Relaxed crystal structures

NaTlCO3 (C2/m), relaxed in r2SCAN+rVV10:
{"group": "C2/m", "cell": {"a": 10.772, "b": 5.582, "c": 6.346, "beta": 120.65}, "sites": [["Na", "4i", 0.1627, 0, 0.2936], ["Tl", "4i", 0.4579, 0, 0.2135], ["C", "4i", 0.1486, 0, 0.7296], ["O", "4i", 0.0897, 0, 0.8623], ["O", "8j", 0.1787, 0.199, 0.661]]}

NaTaO3 (Pm-3m), relaxed in r2SCAN+rVV10:
{"group": "Pm-3m", "cell": {"a": 3.937}, "sites": [["Na", "1a", 0, 0, 0], ["Ta", "1b", 0.5, 0.5, 0.5], ["O", "3c", 0, 0.5, 0.5]]}

NaTaO3 (R3c), relaxed in r2SCAN+rVV10:
{"group": "R3c", "cell": {"a": 5.469, "c": 13.575}, "sites": [["Na", "6a", 0, 0, 0.262], ["Ta", "6a", 0, 0, 0.005], ["O", "18b", 0.57, 0.0029, 0.2481]]}

NaScO2 (R-3m), relaxed in rev-vdW-DF2:
{"group": "R-3m", "cell": {"a": 3.161, "c": 16.246}, "sites": [["Na", "3a", 0, 0, 0], ["Sc", "3b", 0, 0, 0.5], ["O", "6c", 0, 0, 0.2348]]}

RbNaSc2O4 (P2/m), relaxed in r2SCAN+rVV10:
{"group": "P2/m", "cell": {"a": 5.543, "b": 3.206, "c": 6.346, "beta": 108.15}, "sites": [["Na", "1a", 0, 0, 0], ["Rb", "1e", 0.5, 0.5, 0], ["Sc", "1f", 0, 0.5, 0.5], ["Sc", "1g", 0.5, 0, 0.5], ["O", "2m", 0.7732, 0, 0.3272], ["O", "2n", 0.2637, 0.5, 0.3131]]}

NaLaO2 (R-3m), relaxed in r2SCAN+rVV10:
{"group": "R-3m", "cell": {"a": 3.658, "c": 16.412}, "sites": [["Na", "3a", 0, 0, 0], ["La", "3b", 0, 0, 0.5], ["O", "6c", 0, 0, 0.2407]]}

NaNbO3 (R3m), relaxed in r2SCAN+rVV10:
{"group": "R3m", "cell": {"a": 5.574, "c": 6.889}, "sites": [["Na", "3a", 0, 0, 0.043], ["Nb", "3a", 0, 0, 0.5251], ["O", "9b", 0.1641, -0.1641, 0.3286]]}

Na2TiWO6 (R3), relaxed in PBE:
{"group": "R3", "cell": {"a": 5.451, "c": 13.574}, "sites": [["Na", "3a", 0, 0, 0.266], ["Na", "3a", 0, 0, 0.7642], ["Ti", "3a", 0, 0, 0.014], ["W", "3a", 0, 0, 0.5086], ["O", "9b", 0.5532, -0.0037, 0.2444], ["O", "9b", -0.0045, 0.4442, 0.7467]]}

NaVWO6 (R3), relaxed in PBE:
{"group": "R3", "cell": {"a": 5.361, "c": 13.504}, "sites": [["Na", "3a", 0, 0, 0.266], ["V", "3a", 0, 0, 0.0189], ["W", "3a", 0, 0, 0.5138], ["O", "9b", 0.5512, 0.0015, 0.2437], ["O", "9b", 0.0055, 0.4644, 0.7426]]}

NaRuO4 (I41/a), relaxed in r2SCAN+rVV10:
{"group": "I4_1/a", "origin": 2, "cell": {"a": 5.172, "c": 11.662}, "sites": [["Na", "4b", 0, 0.25, 0.625], ["Ru", "4a", 0, 0.25, 0.125], ["O", "16f", 0.1462, 0.0081, 0.2038]]}

NaTaO3 (R3m), relaxed in r2SCAN+rVV10:
{"group": "R3m", "cell": {"a": 5.566, "c": 6.835}, "sites": [["Na", "3a", 0, 0, 0.029], ["Ta", "3a", 0, 0, 0.5164], ["O", "9b", 0.1651, -0.1651, 0.3363]]}
